Relaxed surfaces of HoTaO4 (C2/c)

Miller indices refer to the conventional cell with roughly a = 7.0 Å, b = 10.9 Å, c = 5.1 Å, beta = 130.8°. A slab's termination, or an adsorbate's site, needn't be the most stable one. Unless it was free, the lattice is the bulk crystal's, which may come from another functional.

A (010) slab (4 Ho, 16 O and 4 Ta atoms), relaxed in RPBE:
24
Lattice="5.1281 0 0 -0.4749 5.3549 0 0 0 25.5798" pbc="T T F"
O 4.82 1.161 7.623
O 2.397 4.194 7.623
Ho 1.045 2.677 8.637
Ta 3.846 0 8.678
O 2.506 1.19 9.482
O 4.711 4.165 9.482
O 0.048 1.399 10.403
O 2.041 3.956 10.403
Ta 1.282 0 11.056
Ho 3.609 2.677 11.501
O 2.495 0.831 12.235
O 4.722 4.524 12.235
O 4.96 1.847 13.345
O 2.258 3.508 13.345
Ho 3.846 0 14.079
Ta 1.045 2.677 14.524
O 2.278 1.279 15.177
O -0.189 4.076 15.177
O 4.949 1.488 16.098
O 2.268 3.867 16.098
Ho 1.282 0 16.942
Ta 3.609 2.677 16.902
O 2.635 1.516 17.956
O 4.582 3.839 17.956

A (010) slab with H added as an adsorbate (1 H, 4 Ho, 16 O and 4 Ta atoms, net moment 1 μB), relaxed in RPBE with the first 16 atoms held:
25
Lattice="5.1281 0 0 -0.4749 5.3549 0 0 0 25.5798" pbc="T T F"
O 4.82 1.161 6.373
O 2.397 4.194 6.373
Ta 3.846 0 7.428
Ho 1.045 2.677 7.387
O 2.506 1.19 8.232
O 4.711 4.165 8.232
O 0.048 1.399 9.153
O 2.041 3.956 9.153
Ta 1.282 0 9.806
Ho 3.609 2.677 10.251
O 2.495 0.831 10.985
O 4.722 4.524 10.985
O 4.96 1.847 12.095
O 2.258 3.508 12.095
Ho 3.846 0 12.829
Ta 1.045 2.677 13.274
O 2.232 1.231 13.895
O -0.34 3.989 13.993
O 4.885 1.399 14.793
O 2.089 3.755 14.899
Ta 3.765 2.851 15.545
Ho 1.262 0.029 15.632
O 2.596 1.522 16.786
O 4.491 4.05 16.751
H 3.077 1.244 17.581

A (010) slab (4 Ho, 16 O and 4 Ta atoms), relaxed in r2SCAN:
24
Lattice="5.0476 0 0 -0.4952 5.2688 0 0 0 25.3813" pbc="T T F"
O 4.751 1.122 7.661
O 2.326 4.147 7.661
Ho 1.014 2.634 8.626
Ta 3.786 0 8.737
O 2.471 1.219 9.516
O 4.605 4.05 9.516
O 0.018 1.327 10.346
O 2.011 3.942 10.346
Ta 1.262 0 11.041
Ho 3.538 2.634 11.409
O 2.447 0.837 12.209
O 4.629 4.432 12.209
O 4.877 1.798 13.172
O 2.2 3.471 13.172
Ho 3.786 0 13.973
Ta 1.014 2.634 14.341
O 2.259 1.307 15.036
O -0.23 3.962 15.036
O 4.853 1.415 15.865
O 2.223 3.854 15.865
Ta 3.538 2.634 16.645
Ho 1.262 0 16.755
O 2.573 1.512 17.72
O 4.503 3.756 17.72
